Relaxed structures from a DFT study of F on O's site in amorphous In-Ga-Zn oxide (In:Ga:Zn = 2:1:3)

They can include metastable forms and reference structures, such as a clean host or a free molecule. Learned potentials proposed many of the starting structures, and made any amorphous part.

A periodic cell (FGa12In24O89Zn36, charge +1), relaxed in r2SCAN:
162
Lattice="12.5641 0 0 0 12.5641 0 0 0 12.5641" pbc="T T T"
In 9.725 1.562 0.101
O 8.55 10.239 0.14
Zn 5.514 7.075 0.182
O 2.749 2.052 0.293
O 0.886 6.922 0.441
Zn 4.023 9.804 0.39
O 3.7 4.876 0.459
O 10.319 5.586 0.538
In 0.286 8.899 0.714
O 5.75 2.253 0.823
O 6.541 5.532 0.791
O 3.882 11.926 0.814
O 0.654 0.34 0.938
Ga 0.883 2.178 0.858
Zn 2.669 6.412 0.862
O 3.927 7.934 0.962
O 11.51 2.513 1.115
O 8.64 3.127 1.168
Zn 1.946 11.565 1.198
O 6.986 8.173 1.323
Ga 11.574 12.3 1.479
In 5.214 4.146 1.69
O 11.653 10.433 1.676
O 9.786 0.232 1.832
O 6.885 11.73 1.844
Zn 8.784 11.145 1.895
Zn 6.398 9.827 2.004
Zn 6.572 1.128 2.103
Ga 10.487 6.108 2.29
O 11.292 7.816 2.318
O 1.532 8.774 2.631
O 4.625 9.956 2.747
Zn 4.194 11.94 2.726
O 1.142 2.74 2.776
Zn 11.736 3.37 2.831
O 2.406 6.09 2.867
In 7.121 6.662 2.862
Ga 8.435 3.566 2.995
O 8.895 5.584 2.954
O 11.904 5.267 3.122
O 5.098 6.344 3.107
In 3.716 7.889 3.087
Ga 10.89 9.446 3.094
In 0.572 6.946 3.153
O 2.232 11.785 3.19
O 6.704 4.19 3.277
O 7.859 1.691 3.439
Zn 2.236 4.261 3.429
O 9.152 9.915 3.367
O 11.869 0.277 3.468
O 4.07 3.54 3.549
Zn 9.925 1.176 3.567
O 5.28 0.599 3.726
O 10.104 3.117 3.914
In 1.169 0.954 4.036
In 1.558 10.024 4.278
Zn 5.333 4.903 4.473
O 11.938 10.011 4.545
In 7.345 0.037 4.624
Ga 4.537 2.066 4.579
O 7.093 7.855 4.704
Zn 4.898 10.204 4.678
O 6.79 10.587 4.798
O 3.321 8.953 4.96
Ga 8.335 9.229 4.963
O 9.419 12.543 5.022
O 9.874 7.927 5.077
Zn 11.199 11.79 5.063
O 0.312 7.44 5.178
O 2.868 1.523 5.306
O 1.619 4.882 5.395
F 1.231 11.639 5.589
O 7.877 5.344 5.744
O 0.056 2.263 5.788
Zn 10.857 3.271 5.789
O 5.778 2.551 5.851
Zn 11.499 8.614 5.935
Ga 0.133 5.832 6.001
Ga 9.375 6.396 5.975
O 4.955 5.763 6.066
Zn 1.778 3.036 6.19
O 10.915 5.299 6.294
In 7.614 3.463 6.405
O 4.433 11.123 6.394
Zn 3.165 5.591 6.553
Zn 3.15 0.024 6.728
O 7.338 0.14 6.735
In 6.512 6.979 6.655
O 8.523 10.013 6.694
O 9.428 2.562 6.887
O 11.347 12.321 6.949
Zn 9.412 0.492 7.023
In 6.585 10.755 7.102
In 3.69 9.252 7.208
O 1.598 9.357 7.314
O 8.535 7.306 7.429
Zn 6.106 1.334 7.456
Zn 12.408 1.357 7.536
O 2.869 3.879 7.551
O 5.732 8.803 7.551
O 11.441 9.322 7.697
In 0.242 10.991 7.696
O 1.584 0.122 7.84
O 0.435 6.263 7.815
O 3.18 7.131 7.906
O 4.395 0.823 8.106
Ga 1.421 7.75 8.232
O 6.994 2.844 8.348
In 9.385 9.216 8.407
O 12.196 3.695 8.586
O 6.248 6.011 8.729
In 11.143 5.537 8.798
In 3.965 2.647 8.88
Zn 1.421 4.323 8.871
O 9.302 0.765 9.042
O 9.163 4.841 8.972
O 6.427 11.307 9.208
In 9.056 2.791 9.324
O 3.81 10.06 9.288
O 10.383 7.518 9.446
O 12.249 1.081 9.492
In 8.174 6.678 9.455
Zn 6.475 4.271 9.562
In 4.204 6.2 9.596
Zn 4.604 12.066 9.608
Zn 1.563 0.682 9.727
O 0.155 10.795 9.812
O 2.182 2.554 9.898
Zn 11.82 8.962 9.851
O 9.721 10.781 9.859
Zn 8.133 12.037 9.865
O 1.158 8.205 10
O 7.755 8.718 9.958
In 5.737 9.285 9.964
Zn 11.008 12.316 10.029
O 4.614 4.138 10.14
O 2.276 5.47 10.25
Zn 12.168 2.786 10.355
In 2.059 10.218 10.46
O 2.868 12.236 10.727
O 11.78 5.624 10.815
O 5.019 1.228 10.884
O 5.01 7.53 10.907
O 7.461 3.434 11.036
O 10.294 2.917 11.113
Zn 0.89 6.535 11.112
O 8.498 6.667 11.542
In 2.775 3.767 11.564
Zn 10.524 6.988 11.556
O 7.78 0.587 11.712
Ga 6.509 1.978 11.718
O 11.309 8.809 11.808
Zn 10.237 10.477 11.815
O 5.626 10.194 11.907
O 0.672 3.446 12.001
Ga 3.694 0.688 12.115
Zn 7.95 8.498 12.105
O 10.85 12.35 12.066
Zn 11.483 4.247 12.358
Zn 6.963 11.477 12.376
In 8.315 4.807 12.535
O 1.96 10.006 12.546

A periodic cell (FGa12In24O89Zn36, charge +1), relaxed in HSE06:
162
Lattice="12.5641 0 0 0 12.5641 0 0 0 12.5641" pbc="T T T"
In 9.734 1.567 0.103
O 8.559 10.231 0.142
Zn 5.508 7.085 0.198
O 2.737 2.04 0.273
O 0.901 6.939 0.44
Zn 4.015 9.802 0.377
O 3.677 4.844 0.488
O 10.299 5.581 0.531
In 0.291 8.899 0.708
O 5.765 2.25 0.829
O 6.526 5.524 0.784
O 3.873 11.926 0.804
O 0.643 0.345 0.935
Ga 0.875 2.18 0.85
Zn 2.675 6.409 0.886
O 3.923 7.94 0.981
O 11.509 2.516 1.108
O 8.643 3.13 1.158
Zn 1.94 11.576 1.18
O 6.985 8.168 1.333
Ga 11.574 12.3 1.482
In 5.224 4.131 1.678
O 11.66 10.433 1.672
O 9.794 0.234 1.828
O 6.895 11.717 1.846
Zn 8.795 11.141 1.895
Zn 6.394 9.819 2.026
Zn 6.573 1.114 2.112
Ga 10.482 6.11 2.275
O 11.288 7.814 2.322
O 1.516 8.776 2.628
Zn 4.187 11.939 2.715
O 1.146 2.738 2.771
Zn 11.736 3.376 2.821
O 4.625 9.961 2.767
O 8.886 5.592 2.93
O 2.398 6.11 2.886
In 7.122 6.669 2.868
Ga 8.431 3.567 2.982
O 11.908 5.275 3.084
O 5.105 6.379 3.12
In 3.71 7.9 3.096
Ga 10.899 9.446 3.088
In 0.563 6.953 3.16
O 2.224 11.797 3.178
O 6.704 4.195 3.261
O 7.854 1.685 3.446
Zn 2.245 4.268 3.42
O 9.165 9.913 3.375
O 11.878 0.282 3.47
O 4.079 3.542 3.546
Zn 9.915 1.177 3.566
O 5.276 0.596 3.725
O 10.099 3.121 3.898
In 1.174 0.961 4.018
In 1.56 10.04 4.248
Zn 5.328 4.919 4.456
O 11.947 10.009 4.534
In 7.35 0.036 4.637
Ga 4.545 2.069 4.573
O 7.108 7.851 4.709
Zn 4.905 10.196 4.697
O 6.799 10.592 4.806
O 3.301 8.966 4.952
Ga 8.345 9.223 4.972
O 9.417 12.544 5.022
O 9.872 7.927 5.101
Zn 11.203 11.792 5.058
O 0.303 7.427 5.175
O 2.869 1.528 5.29
O 1.62 4.888 5.404
F 1.244 11.626 5.58
O 0.051 2.267 5.795
O 5.795 2.547 5.838
Zn 10.847 3.282 5.784
O 7.885 5.339 5.752
Zn 11.507 8.618 5.93
Ga 0.137 5.835 6.017
Ga 9.375 6.395 5.989
O 4.972 5.755 6.071
Zn 1.775 3.042 6.175
O 10.919 5.304 6.288
In 7.611 3.471 6.41
O 4.435 11.115 6.41
Zn 3.182 5.584 6.568
Zn 3.155 0.031 6.725
O 7.326 0.125 6.734
In 6.514 6.979 6.656
O 8.511 9.994 6.71
O 9.415 2.567 6.87
O 11.352 12.292 6.948
Zn 9.412 0.503 7.018
In 6.585 10.743 7.105
In 3.688 9.257 7.219
O 1.61 9.35 7.341
Zn 6.111 1.341 7.448
O 8.524 7.295 7.437
Zn 12.418 1.316 7.514
O 5.719 8.799 7.526
O 2.859 3.872 7.555
O 11.44 9.32 7.701
In 0.245 10.974 7.702
O 1.586 0.1 7.833
O 0.429 6.278 7.822
O 3.187 7.121 7.925
O 4.397 0.847 8.109
Ga 1.435 7.743 8.246
O 7.003 2.852 8.342
In 9.387 9.21 8.41
O 12.201 3.73 8.607
O 6.251 6.012 8.746
In 11.144 5.544 8.82
In 3.942 2.654 8.88
Zn 1.427 4.339 8.882
O 9.293 0.784 9.038
O 9.173 4.843 8.991
O 6.426 11.296 9.201
In 9.048 2.8 9.332
O 3.815 10.044 9.3
O 10.375 7.52 9.443
O 12.25 1.08 9.473
In 8.172 6.678 9.455
Zn 6.466 4.261 9.563
In 4.213 6.2 9.61
Zn 4.612 12.072 9.603
Zn 1.561 0.677 9.715
O 0.174 10.794 9.805
O 9.722 10.78 9.847
O 2.182 2.553 9.907
O 7.745 8.713 9.948
Zn 11.825 8.964 9.853
Zn 8.135 12.041 9.858
O 1.161 8.208 10.004
In 5.738 9.284 9.973
Zn 10.993 12.337 10.027
O 4.604 4.133 10.127
Zn 12.166 2.78 10.342
O 2.292 5.471 10.268
In 2.062 10.216 10.451
O 2.87 12.231 10.715
O 11.78 5.64 10.823
O 5.028 1.215 10.899
O 5.014 7.529 10.909
O 7.456 3.432 11.042
O 10.294 2.901 11.107
Zn 0.895 6.54 11.117
O 8.489 6.664 11.536
In 2.763 3.765 11.571
Zn 10.516 6.991 11.555
O 7.78 0.58 11.711
Ga 6.516 1.969 11.725
O 11.316 8.812 11.81
Zn 10.236 10.48 11.805
O 5.629 10.184 11.908
O 0.667 3.443 11.998
Ga 3.689 0.683 12.102
Zn 7.942 8.496 12.107
O 10.841 12.358 12.063
Zn 11.47 4.245 12.345
Zn 6.969 11.465 12.389
In 8.299 4.814 12.54
O 1.955 10.009 12.532

A periodic cell (FGa12In24O89Zn36, charge -1), relaxed in r2SCAN:
162
Lattice="12.5641 0 0 0 12.5641 0 0 0 12.5641" pbc="T T T"
In 9.702 1.602 0.048
In 8.321 4.857 0.027
O 8.509 10.278 0.063
O 2.752 2.03 0.326
Zn 5.475 7.164 0.267
Zn 3.934 9.804 0.371
O 10.336 5.609 0.52
O 0.898 7.034 0.531
O 3.517 4.868 0.667
O 6.473 5.532 0.738
In 0.176 9.011 0.654
O 0.619 0.348 0.762
O 5.734 2.266 0.81
O 3.83 11.884 0.84
Ga 0.869 2.188 0.871
Zn 2.677 6.534 1.029
O 11.504 2.555 1.12
O 8.628 3.134 1.122
O 3.93 8.027 1.192
Zn 1.883 11.584 1.221
O 6.966 8.178 1.3
O 11.336 10.525 1.447
Ga 11.539 12.392 1.411
In 5.181 4.137 1.68
O 9.736 0.3 1.757
Zn 8.718 11.242 1.809
O 6.791 11.691 1.758
Zn 6.344 9.816 2.02
Zn 6.484 1.048 2.073
O 11.12 7.861 2.249
Ga 10.478 6.122 2.285
O 0.886 9.227 2.654
O 1.121 2.855 2.766
Zn 11.7 3.463 2.821
O 8.867 5.507 2.828
In 7.153 6.642 2.813
Zn 4.095 11.838 2.818
Ga 10.788 9.542 2.945
Ga 8.405 3.459 2.975
O 2.371 6.322 3.045
O 4.661 9.933 2.981
O 11.948 5.368 3.107
O 5.141 6.262 3.116
In 0.507 7.207 3.142
O 6.684 4.106 3.236
O 9.011 9.927 3.221
O 2.149 12 3.175
O 11.86 0.329 3.291
O 7.867 1.614 3.303
In 3.871 7.879 3.41
Zn 2.193 4.409 3.463
Zn 10.027 1.093 3.58
O 4.01 3.566 3.576
O 5.209 0.59 3.662
O 10.085 3.102 3.914
In 1.028 1.117 4.056
Zn 5.337 4.856 4.434
In 1.069 10.536 4.375
Ga 4.455 2.039 4.529
O 7.141 7.928 4.533
F 2.547 9.042 4.637
O 11.45 10.1 4.589
In 7.23 0.308 4.785
Zn 5.154 10 4.835
Ga 8.378 9.254 4.856
O 6.929 10.736 4.924
O 9.813 7.862 5.032
O 9.34 0.236 5.16
O 0.239 7.394 5.194
O 2.823 1.535 5.327
O 1.685 4.851 5.459
O 4.653 8.141 5.505
O 5.925 2.23 5.677
O 7.859 5.403 5.668
Zn 10.37 11.292 5.686
O 12.528 2.314 5.807
Zn 10.593 3.334 5.831
Zn 11.436 8.541 5.868
Ga 0.161 5.791 6.007
Ga 9.335 6.408 6.032
Zn 1.751 3.009 6.273
O 5.244 5.271 6.261
O 10.899 5.314 6.351
In 6.369 7.125 6.44
O 4.469 11.042 6.394
In 7.146 3.759 6.604
Zn 3.351 5.454 6.646
O 8.796 10.102 6.577
Zn 3.198 12.515 6.649
O 7.375 0.139 6.918
O 9.088 2.798 6.996
Zn 9.323 0.774 7.133
In 3.821 9.151 7.232
In 6.722 10.745 7.162
O 11.184 12.238 7.187
Zn 12.347 1.25 7.443
O 8.415 7.389 7.391
O 1.751 9.24 7.43
Zn 6.001 1.235 7.466
In 0.322 10.87 7.484
O 1.54 0.072 7.615
O 2.912 3.805 7.625
O 11.467 9.251 7.643
O 0.488 6.211 7.823
O 5.925 8.861 7.771
O 3.29 6.987 7.966
O 4.284 0.777 8.123
Ga 1.532 7.634 8.287
O 6.325 2.949 8.377
In 9.421 9.228 8.404
O 12.183 3.72 8.654
In 11.178 5.568 8.814
Zn 1.45 4.259 8.925
O 6.211 6.006 8.862
In 4.118 2.664 8.993
O 9.143 4.93 8.981
O 9.255 0.92 9.115
O 3.843 10.04 9.3
O 6.463 11.334 9.267
O 12.32 1.08 9.415
In 9.123 2.925 9.382
In 8.124 6.741 9.424
O 10.368 7.517 9.396
Zn 1.651 0.684 9.53
O 0.185 10.772 9.646
Zn 4.599 12.02 9.589
In 4.202 6.184 9.746
Zn 6.456 4.347 9.775
Zn 11.871 8.941 9.768
O 9.713 10.836 9.786
O 2.253 2.532 9.92
Zn 8.157 12.105 9.907
Zn 11.102 12.264 9.895
O 1.186 8.163 10.03
O 7.801 8.756 10.014
In 5.765 9.286 9.995
O 2.252 5.459 10.314
Zn 12.223 2.719 10.371
O 4.603 4.159 10.408
In 2.051 10.209 10.397
O 2.846 12.23 10.677
O 11.798 5.695 10.835
O 4.992 1.219 10.891
O 7.525 3.387 11.031
O 4.93 7.592 11.015
O 10.36 2.983 11.12
Zn 0.914 6.553 11.22
O 8.492 6.672 11.533
Zn 10.506 7.018 11.539
In 2.775 3.769 11.636
O 7.747 0.584 11.715
Ga 6.489 1.966 11.72
O 11.278 8.853 11.698
Zn 10.217 10.555 11.794
O 5.541 10.197 11.906
O 10.811 12.439 11.934
O 0.676 3.439 11.994
Ga 3.638 0.643 12.108
Zn 7.981 8.508 12.108
Zn 11.499 4.274 12.338
Zn 6.89 11.465 12.326
O 1.914 10.032 12.496

A periodic cell (FGa12In24O89Zn36, charge -1), relaxed in HSE06:
162
Lattice="12.5641 0 0 0 12.5641 0 0 0 12.5641" pbc="T T T"
In 9.715 1.602 0.046
In 8.316 4.859 0.034
O 8.509 10.269 0.052
O 2.746 2.026 0.313
Zn 5.473 7.171 0.278
Zn 3.935 9.807 0.368
O 10.322 5.598 0.508
O 0.912 7.063 0.53
O 3.529 4.863 0.663
O 6.473 5.529 0.733
In 0.167 9.02 0.65
O 0.611 0.353 0.769
O 5.749 2.269 0.817
O 3.818 11.887 0.848
Ga 0.866 2.191 0.869
Zn 2.679 6.53 1.043
O 11.51 2.561 1.113
O 8.637 3.133 1.111
O 3.929 8.032 1.204
Zn 1.875 11.592 1.231
O 6.966 8.177 1.31
O 11.304 10.536 1.427
Ga 11.539 12.398 1.422
In 5.19 4.135 1.67
O 9.742 0.31 1.752
Zn 8.752 11.227 1.795
O 6.818 11.683 1.771
Zn 6.487 1.041 2.08
Zn 6.382 9.814 2.08
O 11.098 7.851 2.242
Ga 10.474 6.118 2.266
O 0.764 9.253 2.676
O 1.125 2.848 2.767
Zn 11.706 3.464 2.816
O 8.859 5.511 2.803
In 7.16 6.645 2.808
Zn 4.082 11.833 2.827
Ga 10.814 9.539 2.939
Ga 8.404 3.45 2.961
O 2.361 6.337 3.046
O 4.676 9.932 2.994
O 11.951 5.374 3.069
O 5.159 6.269 3.123
In 0.496 7.217 3.142
O 6.686 4.098 3.212
O 9.021 9.908 3.215
O 2.135 11.992 3.19
O 11.865 0.346 3.29
O 7.862 1.61 3.317
In 3.892 7.871 3.406
Zn 2.197 4.418 3.469
Zn 10.025 1.092 3.584
O 4.016 3.572 3.573
O 5.21 0.586 3.672
O 10.081 3.105 3.902
In 1.032 1.115 4.049
Zn 5.36 4.847 4.428
In 1.056 10.538 4.424
Ga 4.458 2.044 4.519
O 7.144 7.925 4.529
F 2.519 9.001 4.552
O 11.415 10.099 4.595
In 7.241 0.279 4.768
Ga 8.393 9.242 4.855
Zn 5.148 10 4.852
O 6.934 10.724 4.923
O 9.8 7.854 5.061
O 9.336 0.229 5.162
O 0.214 7.381 5.182
O 2.827 1.537 5.31
O 1.682 4.86 5.467
O 4.638 8.156 5.509
O 5.908 2.276 5.672
O 7.872 5.378 5.657
Zn 10.368 11.292 5.707
O 12.541 2.3 5.802
Zn 10.575 3.353 5.82
Zn 11.432 8.546 5.867
Ga 0.164 5.799 6.023
Ga 9.326 6.397 6.046
O 5.256 5.308 6.249
Zn 1.756 3.015 6.258
O 10.902 5.318 6.353
In 6.365 7.147 6.42
O 4.469 11.04 6.408
In 7.153 3.762 6.61
O 8.773 10.084 6.595
Zn 3.369 5.456 6.665
Zn 3.198 12.521 6.653
O 7.342 0.139 6.885
O 9.082 2.807 6.993
Zn 9.296 0.784 7.129
In 6.722 10.745 7.162
O 11.174 12.226 7.208
In 3.831 9.156 7.252
Zn 12.358 1.212 7.422
Zn 5.985 1.256 7.433
O 8.385 7.365 7.393
O 1.774 9.218 7.431
In 0.343 10.855 7.448
O 1.545 0.065 7.62
O 2.911 3.803 7.624
O 11.462 9.259 7.648
O 0.484 6.233 7.829
O 5.921 8.866 7.764
O 3.306 6.975 7.998
O 4.287 0.787 8.133
Ga 1.555 7.628 8.303
O 6.306 2.962 8.36
In 9.418 9.221 8.407
O 12.201 3.752 8.671
In 11.186 5.574 8.83
Zn 1.469 4.272 8.941
O 6.216 5.993 8.913
In 4.107 2.668 8.985
O 9.159 4.926 8.998
O 9.216 0.941 9.102
O 3.844 10.036 9.314
O 6.473 11.326 9.252
O 12.32 1.086 9.404
In 9.128 2.93 9.396
In 8.122 6.732 9.424
O 10.357 7.514 9.381
Zn 1.648 0.685 9.527
O 0.215 10.776 9.615
Zn 4.612 12.023 9.597
Zn 6.443 4.32 9.788
In 4.217 6.181 9.771
Zn 11.88 8.955 9.753
O 9.718 10.829 9.778
O 2.26 2.535 9.923
Zn 8.166 12.106 9.914
Zn 11.118 12.253 9.876
O 1.192 8.174 10.031
O 7.794 8.744 10.002
In 5.768 9.287 9.992
O 2.269 5.468 10.336
Zn 12.226 2.719 10.361
O 4.586 4.144 10.403
In 2.053 10.216 10.4
O 2.844 12.228 10.678
O 11.804 5.711 10.839
O 5.001 1.199 10.914
O 7.526 3.375 11.038
O 4.941 7.598 11.019
O 10.364 2.973 11.116
Zn 0.919 6.569 11.221
O 8.49 6.666 11.528
Zn 10.502 7.022 11.529
In 2.774 3.764 11.641
O 7.749 0.573 11.723
Ga 6.498 1.951 11.73
O 11.289 8.857 11.688
Zn 10.219 10.562 11.792
O 5.524 10.215 11.881
O 10.807 12.45 11.919
O 0.681 3.439 11.994
Ga 3.633 0.636 12.107
Zn 7.975 8.501 12.105
Zn 11.495 4.271 12.327
Zn 6.888 11.452 12.347
O 1.903 10.038 12.497
